Relaxed structures: Fmmm Rb2P3(011) on P-4m2 InGaSb2(001) [zincblende (100)]

1 cell of Rb2P3(011) on 4 of InGaSb2(001), with [100] along [010]; the film is strained by +1.9% and −0.8% in the plane and −0.2% along its normal. The learned potential PET-MAD placed the film on the substrate, for up to three pairs of terminations. DFT then relaxed up to 6 Å on each side of the interface, with the rest of the substrate held and the rest of the film rigid, and the same atoms of each slab alone.

The interface (16 Ga, 16 In, 36 P, 24 Rb and 32 Sb atoms), relaxed in r2SCAN+rVV10:
124
Lattice="0 8.8893 0 -8.8893 0 0 0 0 64" pbc="T T F"
In -0.002 0.01 7.702
In -4.447 4.455 7.702
Sb -4.446 1.781 7.852
Sb -0.004 2.684 7.853
Sb -0.002 6.226 7.852
Sb -4.448 7.129 7.853
Ga -6.671 2.226 9.397
Ga -2.228 2.229 9.398
Ga -6.673 6.673 9.398
Ga -2.226 6.671 9.397
Sb -6.689 0.006 10.925
Sb -2.2 0.004 10.924
Sb -6.644 4.449 10.924
Sb -2.244 4.451 10.925
In -4.445 0 12.623
In 0 0 12.623
In -4.445 4.445 12.623
In 0 4.445 12.623
Sb -4.445 2.222 14.33
Sb 0 2.222 14.33
Sb -4.445 6.667 14.33
Sb 0 6.667 14.33
Ga -6.667 2.222 15.817
Ga -2.222 2.222 15.817
Ga -6.667 6.667 15.817
Ga -2.222 6.667 15.817
Sb -6.667 0 17.303
Sb -2.222 0 17.303
Sb -6.667 4.445 17.303
Sb -2.222 4.445 17.303
In -4.445 0 19.011
In 0 0 19.011
In -4.445 4.445 19.011
In 0 4.445 19.011
Sb -4.445 2.222 20.718
Sb 0 2.222 20.718
Sb -4.445 6.667 20.718
Sb 0 6.667 20.718
Ga -6.667 2.222 22.205
Ga -2.222 2.222 22.205
Ga -6.667 6.667 22.205
Ga -2.222 6.667 22.205
Sb -6.667 0 23.692
Sb -2.222 0 23.692
Sb -6.667 4.445 23.692
Sb -2.222 4.445 23.692
In -4.445 0 25.399
In 0 0 25.399
In -4.445 4.445 25.399
In 0 4.445 25.399
Sb -4.337 2.186 27.019
Sb -4.397 6.696 27.056
Sb -0.028 2.269 27.162
Sb -0.057 6.601 27.177
Ga -6.542 2.307 28.444
Ga -6.589 6.445 28.504
Ga -2.281 2.265 28.719
Ga -2.326 6.603 28.738
Sb -6.96 8.885 29.77
Sb -5.921 4.322 30.122
Sb -2.985 4.403 30.25
Sb -2.057 0.017 30.284
In -4.686 8.703 31.261
Rb -8.574 6.192 31.593
In -8.486 1.437 31.843
P -4.563 6.73 33.125
P -5.647 4.939 33.564
P -5.386 8.663 33.841
Rb -2.099 4.346 33.984
Rb -2.071 0.051 34.205
P -7.543 8.725 34.21
P -7.502 5.013 34.581
P -8.366 6.905 35.116
Rb -5.528 2.376 35.785
Rb -5.179 6.772 36.458
P -2.15 2.336 36.878
P -3.049 0.484 37.502
P -3.068 4.197 37.454
Rb -8.425 0.131 38.039
Rb -8.425 4.553 38.039
P -4.88 0.491 38.626
P -4.88 4.193 38.627
P -5.799 2.342 39.219
Rb -2.791 6.786 39.785
Rb -2.484 2.342 40.289
P -8.366 6.786 40.855
P -0.393 4.934 41.447
P -0.393 8.639 41.447
Rb -5.739 0.108 42.035
Rb -5.739 4.576 42.035
P -2.194 4.936 42.622
P -2.194 8.637 42.622
P -3.112 6.787 43.214
Rb -0.104 2.342 43.781
Rb -8.687 6.786 44.284
P -5.68 2.342 44.851
P -6.596 0.489 45.443
P -6.596 4.194 45.443
Rb -3.053 0.131 46.03
Rb -3.053 4.553 46.03
P -8.397 0.491 46.617
P -8.396 4.193 46.618
P -0.426 2.342 47.21
Rb -6.307 6.786 47.776
Rb -6 2.342 48.28
P -2.994 6.786 48.846
P -3.91 4.934 49.438
P -3.909 8.639 49.438
Rb -0.366 0.108 50.026
Rb -0.366 4.576 50.026
P -5.732 4.935 50.582
P -5.722 8.644 50.593
P -6.625 6.79 51.217
Rb -3.558 2.344 51.671
Rb -3.274 6.787 52.318
P -0.421 2.335 52.931
P -1.287 0.468 53.604
P -1.278 4.206 53.609
Rb -6.673 0.197 53.844
Rb -6.673 4.486 53.839
P -3.227 0.48 54.557
P -3.213 4.207 54.564
P -4.179 2.346 55.001
Rb -1.193 2.328 56.372

The strained slab of Fmmm Rb2P3(011) alone (36 P and 24 Rb atoms), relaxed in r2SCAN+rVV10:
60
Lattice="0 8.8893 0 -8.8893 0 0 0 0 38.4" pbc="T T F"
Rb -7.607 6.697 6.92
P -4.603 6.703 8.218
P -5.555 4.834 8.699
P -5.556 8.573 8.688
Rb -2.099 4.564 9.4
Rb -2.099 8.851 9.399
P -7.505 4.824 9.643
P -7.507 8.587 9.633
P -8.393 6.707 10.286
Rb -5.503 2.26 10.916
Rb -5.253 6.709 11.525
P -2.137 2.263 12.047
P -3.054 0.405 12.644
P -3.052 4.12 12.645
Rb -8.415 0.053 13.205
Rb -8.415 4.475 13.205
P -4.87 0.412 13.793
P -4.87 4.114 13.793
P -5.788 2.264 14.385
Rb -2.78 6.708 14.951
Rb -2.473 2.263 15.455
P -8.356 6.708 16.022
P -0.383 4.856 16.613
P -0.382 8.56 16.613
Rb -5.729 0.03 17.201
Rb -5.729 4.497 17.201
P -2.184 4.857 17.788
P -2.183 8.559 17.789
P -3.102 6.708 18.381
Rb -0.094 2.263 18.947
Rb -8.676 6.708 19.451
P -5.67 2.263 20.017
P -6.585 0.411 20.609
P -6.585 4.116 20.609
Rb -3.042 0.053 21.197
Rb -3.042 4.475 21.197
P -8.387 0.412 21.784
P -8.386 4.114 21.784
P -0.415 2.264 22.376
Rb -6.297 6.708 22.942
Rb -5.99 2.263 23.446
P -2.983 6.708 24.013
P -3.899 4.856 24.604
P -3.899 8.56 24.605
Rb -0.356 0.03 25.192
Rb -0.356 4.497 25.192
P -5.722 4.856 25.749
P -5.712 8.565 25.76
P -6.615 6.711 26.383
Rb -3.547 2.266 26.837
Rb -3.263 6.709 27.484
P -0.411 2.257 28.098
P -1.277 0.39 28.77
P -1.268 4.128 28.776
Rb -6.663 0.119 29.01
Rb -6.663 4.407 29.005
P -3.216 0.402 29.723
P -3.203 4.128 29.73
P -4.169 2.267 30.167
Rb -1.183 2.249 31.539

The interface (16 Ga, 16 In, 36 P, 24 Rb and 32 Sb atoms), relaxed in r2SCAN+rVV10:
124
Lattice="0 8.8893 0 -8.8893 0 0 0 0 64" pbc="T T F"
Sb -2.221 0.282 7.788
Ga -6.665 2.224 7.776
Sb -2.216 4.168 7.784
Sb -6.666 4.727 7.788
Ga -2.22 6.669 7.776
Sb -6.661 8.612 7.784
In -8.887 0.003 9.57
In -4.445 0.004 9.573
In -4.442 4.448 9.57
In 0 4.449 9.573
Sb -8.884 2.225 11.304
Sb -4.45 2.226 11.305
Sb -4.439 6.67 11.304
Sb -0.005 6.671 11.305
Ga -6.667 2.222 12.772
Ga -2.222 2.222 12.772
Ga -6.667 6.667 12.772
Ga -2.222 6.667 12.772
Sb -6.667 0 14.259
Sb -2.222 0 14.259
Sb -6.667 4.445 14.259
Sb -2.222 4.445 14.259
In -4.445 0 15.966
In 0 0 15.966
In -4.445 4.445 15.966
In 0 4.445 15.966
Sb -4.445 2.222 17.674
Sb 0 2.222 17.674
Sb -4.445 6.667 17.674
Sb 0 6.667 17.674
Ga -6.667 2.222 19.161
Ga -2.222 2.222 19.161
Ga -6.667 6.667 19.161
Ga -2.222 6.667 19.161
Sb -6.667 0 20.647
Sb -2.222 0 20.647
Sb -6.667 4.445 20.647
Sb -2.222 4.445 20.647
In -4.445 0 22.355
In 0 0 22.355
In -4.445 4.445 22.355
In 0 4.445 22.355
Sb -4.445 2.222 24.062
Sb 0 2.222 24.062
Sb -4.445 6.667 24.062
Sb 0 6.667 24.062
Ga -6.667 2.222 25.549
Ga -2.222 2.222 25.549
Ga -6.667 6.667 25.549
Ga -2.222 6.667 25.549
Sb -2.256 4.447 27.022
Sb -6.609 4.462 27.034
Sb -6.705 8.874 27.032
Sb -2.158 8.879 27.056
In -8.881 4.607 28.648
In -4.457 8.828 28.68
In -4.431 4.537 28.828
In -8.848 8.733 28.869
Ga -2.439 2.159 30.214
Sb -8.823 2.338 30.376
Sb -4.919 2.183 30.505
Sb -4.051 6.756 30.523
Sb -0.122 6.515 30.715
Ga -6.452 6.192 31.46
Rb -7.71 0.274 32.77
P -5.458 4.648 33.105
P -6.275 2.887 33.99
P -6.155 6.561 33.955
Rb -2.568 6.803 33.963
Rb -2.661 2.61 34.125
P -8.081 6.619 34.94
P -8.101 2.95 35.066
P -0.077 4.799 35.626
Rb -5.858 0.301 36.18
Rb -5.568 4.769 36.694
P -2.555 0.308 37.094
P -3.454 2.166 37.737
P -3.456 7.342 37.733
Rb -8.791 2.523 38.363
Rb -8.791 6.991 38.363
P -5.246 2.163 38.951
P -5.247 7.351 38.951
P -6.165 0.313 39.543
Rb -3.157 4.757 40.109
Rb -2.85 0.312 40.613
P -8.732 4.757 41.18
P -0.759 2.905 41.771
P -0.759 6.609 41.771
Rb -6.105 2.546 42.359
Rb -6.105 6.968 42.359
P -2.56 2.906 42.946
P -2.56 6.608 42.947
P -3.478 4.757 43.539
Rb -0.471 0.312 44.105
Rb -0.164 4.757 44.609
P -6.046 0.312 45.175
P -6.962 2.165 45.767
P -6.962 7.349 45.767
Rb -3.419 2.523 46.355
Rb -3.419 6.991 46.355
P -8.763 2.163 46.942
P -8.763 7.351 46.942
P -0.792 0.313 47.534
Rb -6.674 4.757 48.1
Rb -6.367 0.312 48.604
P -3.36 4.757 49.171
P -4.276 2.905 49.762
P -4.276 6.609 49.763
Rb -0.733 2.546 50.35
Rb -0.733 6.968 50.35
P -6.102 2.904 50.91
P -6.091 6.615 50.922
P -6.978 4.761 51.587
Rb -3.898 0.316 52.01
Rb -3.66 4.756 52.568
P -0.762 0.304 53.176
P -1.554 2.146 53.989
P -1.566 7.349 53.965
Rb -6.986 2.364 54.177
Rb -6.989 7.147 54.182
P -3.508 2.137 54.877
P -3.518 7.378 54.865
P -4.437 0.315 55.44
Rb -1.952 4.764 56.244

The strained slab of Fmmm Rb2P3(011) alone (36 P and 24 Rb atoms), relaxed in r2SCAN+rVV10:
60
Lattice="0 8.8893 0 -8.8893 0 0 0 0 38.4" pbc="T T F"
Rb -7.543 0.305 7.324
P -5.123 4.743 8.054
P -5.993 2.911 8.736
P -5.994 6.579 8.727
Rb -2.528 2.712 9.372
Rb -2.529 6.78 9.372
P -7.974 2.882 9.607
P -7.975 6.611 9.599
P -8.787 4.747 10.388
Rb -5.865 0.302 10.982
Rb -5.652 4.748 11.5
P -2.512 0.303 12.03
P -3.431 2.159 12.628
P -3.433 7.336 12.626
Rb -8.785 2.515 13.204
Rb -8.785 6.982 13.204
P -5.239 2.155 13.792
P -5.24 7.342 13.792
P -6.158 0.304 14.384
Rb -3.15 4.748 14.95
Rb -2.843 0.303 15.454
P -8.726 4.748 16.021
P -0.752 2.896 16.612
P -0.752 6.601 16.613
Rb -6.098 2.538 17.2
Rb -6.098 6.959 17.2
P -2.554 2.897 17.787
P -2.553 6.599 17.788
P -3.472 4.748 18.38
Rb -0.464 0.304 18.946
Rb -0.157 4.748 19.45
P -6.039 0.304 20.016
P -6.955 2.156 20.608
P -6.955 7.34 20.608
Rb -3.412 2.515 21.196
Rb -3.412 6.982 21.196
P -8.756 2.155 21.783
P -8.757 7.342 21.783
P -0.785 0.304 22.375
Rb -6.667 4.748 22.942
Rb -6.36 0.303 23.445
P -3.353 4.748 24.012
P -4.269 2.896 24.603
P -4.269 6.601 24.604
Rb -0.726 2.538 25.191
Rb -0.726 6.959 25.191
P -6.095 2.896 25.752
P -6.084 6.606 25.763
P -6.971 4.752 26.428
Rb -3.891 0.307 26.851
Rb -3.653 4.747 27.409
P -0.755 0.296 28.017
P -1.547 2.137 28.83
P -1.56 7.34 28.806
Rb -6.98 2.355 29.018
Rb -6.983 7.138 29.023
P -3.502 2.129 29.718
P -3.512 7.369 29.706
P -4.43 0.306 30.282
Rb -1.945 4.755 31.085

The interface (16 Ga, 16 In, 36 P, 24 Rb and 32 Sb atoms), relaxed in r2SCAN+rVV10:
124
Lattice="0 8.8893 0 -8.8893 0 0 0 0 61.44" pbc="T T F"
In -0.002 0.01 6.575
In -4.447 4.455 6.575
Sb -4.446 1.781 6.725
Sb -0.004 2.684 6.726
Sb -0.002 6.226 6.725
Sb -4.448 7.129 6.726
Ga -6.671 2.226 8.27
Ga -2.228 2.229 8.271
Ga -6.673 6.673 8.271
Ga -2.226 6.671 8.27
Sb -6.689 0.006 9.798
Sb -2.2 0.004 9.797
Sb -6.644 4.449 9.797
Sb -2.244 4.451 9.798
In -4.445 0 11.496
In 0 0 11.496
In -4.445 4.445 11.496
In 0 4.445 11.496
Sb -4.445 2.222 13.203
Sb 0 2.222 13.203
Sb -4.445 6.667 13.203
Sb 0 6.667 13.203
Ga -6.667 2.222 14.69
Ga -2.222 2.222 14.69
Ga -6.667 6.667 14.69
Ga -2.222 6.667 14.69
Sb -6.667 0 16.177
Sb -2.222 0 16.177
Sb -6.667 4.445 16.177
Sb -2.222 4.445 16.177
In -4.445 0 17.884
In 0 0 17.884
In -4.445 4.445 17.884
In 0 4.445 17.884
Sb -4.445 2.222 19.592
Sb 0 2.222 19.592
Sb -4.445 6.667 19.592
Sb 0 6.667 19.592
Ga -6.667 2.222 21.078
Ga -2.222 2.222 21.078
Ga -6.667 6.667 21.078
Ga -2.222 6.667 21.078
Sb -6.667 0 22.565
Sb -2.222 0 22.565
Sb -6.667 4.445 22.565
Sb -2.222 4.445 22.565
In -4.445 0 24.272
In 0 0 24.272
In -4.445 4.445 24.272
In 0 4.445 24.272
Sb -8.772 2.25 25.911
Sb -8.869 6.637 25.929
Sb -4.475 2.162 26.026
Sb -4.525 6.728 26.044
Ga -2.106 2.145 27.313
Ga -2.177 6.796 27.381
Ga -6.707 2.177 27.617
Ga -6.8 6.682 27.598
Sb -2.618 4.401 28.729
Sb -1.487 0.051 28.991
Sb -7.436 0.006 29.154
Sb -6.397 4.438 29.153
In -0.173 4.335 29.905
In -3.682 2.074 30.387
Rb -4.255 7.167 30.357
P -1.795 2.311 32.408
P -0.618 4.135 32.473
P -1.677 6.035 32.463
Rb -6.949 1.932 32.642
Rb -7.094 6.392 32.991
P -3.51 6.029 33.564
P -3.547 2.353 33.696
P -4.517 4.222 34.059
Rb -1.499 8.655 34.7
Rb -1.313 4.201 35.53
P -7.087 8.653 35.785
P -8.005 1.621 36.375
P -7.992 6.794 36.4
Rb -4.457 1.968 36.991
Rb -4.457 6.435 36.991
P -0.911 1.607 37.579
P -0.912 6.795 37.578
P -1.83 8.646 38.171
Rb -7.712 4.201 38.737
Rb -7.404 8.646 39.241
P -4.398 4.201 39.807
P -5.314 2.349 40.399
P -5.314 6.053 40.399
Rb -1.77 1.99 40.986
Rb -1.77 6.412 40.986
P -7.115 2.35 41.574
P -7.114 6.052 41.574
P -8.033 4.201 42.166
Rb -5.025 8.646 42.732
Rb -4.718 4.201 43.236
P -1.712 8.646 43.803
P -2.627 1.609 44.395
P -2.627 6.793 44.394
Rb -7.973 1.968 44.982
Rb -7.973 6.435 44.982
P -4.428 1.607 45.57
P -4.429 6.795 45.569
P -5.347 8.646 46.162
Rb -2.339 4.201 46.728
Rb -2.032 8.646 47.232
P -7.915 4.201 47.798
P -8.83 2.349 48.39
P -8.83 6.053 48.39
Rb -5.287 1.99 48.978
Rb -5.287 6.412 48.978
P -1.767 2.349 49.538
P -1.756 6.059 49.549
P -2.643 4.205 50.215
Rb -8.453 8.65 50.638
Rb -8.214 4.2 51.195
P -5.316 8.638 51.804
P -6.108 1.59 52.616
P -6.121 6.793 52.592
Rb -2.652 1.808 52.804
Rb -2.655 6.591 52.809
P -8.063 1.581 53.505
P -8.073 6.822 53.493
P -0.102 8.648 54.068
Rb -6.506 4.208 54.871
